Crystal record: Fr5CuO2S (P4/mmm)

This crystal was derived from Fr5CuO2Po (P4/mmm; itself a constructed crystal) by replacing Po by S.

Method
The geometry is from r2SCAN (our DFT code, 600 eV cutoff) under symmetry constraints. Single-point runs followed with the hybrid HSE06 (VASP) and the hybrid N12-SX (VASP). Values from PBEsol (our DFT code) follow a separate relaxation.

Computing times, on virtual CPUs of a shared Intel Xeon server
Method | k-points | One run
r2SCAN (our DFT code) | 4×4×3 | 2.2 min on 1 CPU
PBEsol (our DFT code) | 4×4×3 | 1.8 min on 1 CPU
r2SCAN+D3(BJ)-ATM (our DFT code) | 4×4×3 | 69 s on 1 CPU
N12-SX (VASP) | 2×2×2 | not given
HSE06 (VASP) | 2×2×2 | not given
One run is the wall time to compute the 9-atom cell from scratch, at fixed geometry with those k-points, plus any analysis of its bands, orbitals and charges, which differs between methods.

The formation energy's elemental references include the S8 molecule. N12-SX is a screened hybrid of the Minnesota family, on a nonseparable gradient form that was fitted to molecules and solids.

Properties
Property | Method and value
Band gap (eV) | r2SCAN gives 0.64, HSE06 gives 1.60, PBEsol gives 0.39, N12-SX gives 1.67
Formation energy (eV/atom) | r2SCAN gives −1.068, PBEsol gives −0.935
Volume per atom (Å³) | r2SCAN gives 38.00, PBEsol gives 36.35
Bulk modulus (GPa) | PBEsol gives 22
Harmonic-mean electron mass (m_e) | r2SCAN gives 0.442, PBEsol gives 0.387
Shear modulus (GPa) | PBEsol gives 7
Debye temperature from elasticity (K) | PBEsol gives 106
Highest TO phonon at Γ (cm⁻¹) | r2SCAN gives 616, PBEsol gives 613

In r2SCAN the gap is direct; the valence edge is mainly O p and Cu d; the conduction edge is mainly Fr s. The machine-learned potential PET-MAD-S 1.6+D3(BJ) has no result, as it shrinks the cell's volume by over 3%, and such a cell with this element isn't given.

Stability
At 0 K, r2SCAN finds no imaginary vibration at the zone centre.

Structure
{"space_group": "P4/mmm (No. 123)", "abc_angstrom": [5.99, 5.99, 9.529], "angles": [90, 90, 90], "sites": [["O", "2g", 0, 0, 0.3127], ["Cu", "1b", 0, 0, 0.5], ["S", "1c", 0.5, 0.5, 0], ["Fr", "1a", 0, 0, 0], ["Fr", "4i", 0, 0.5, 0.2623]]}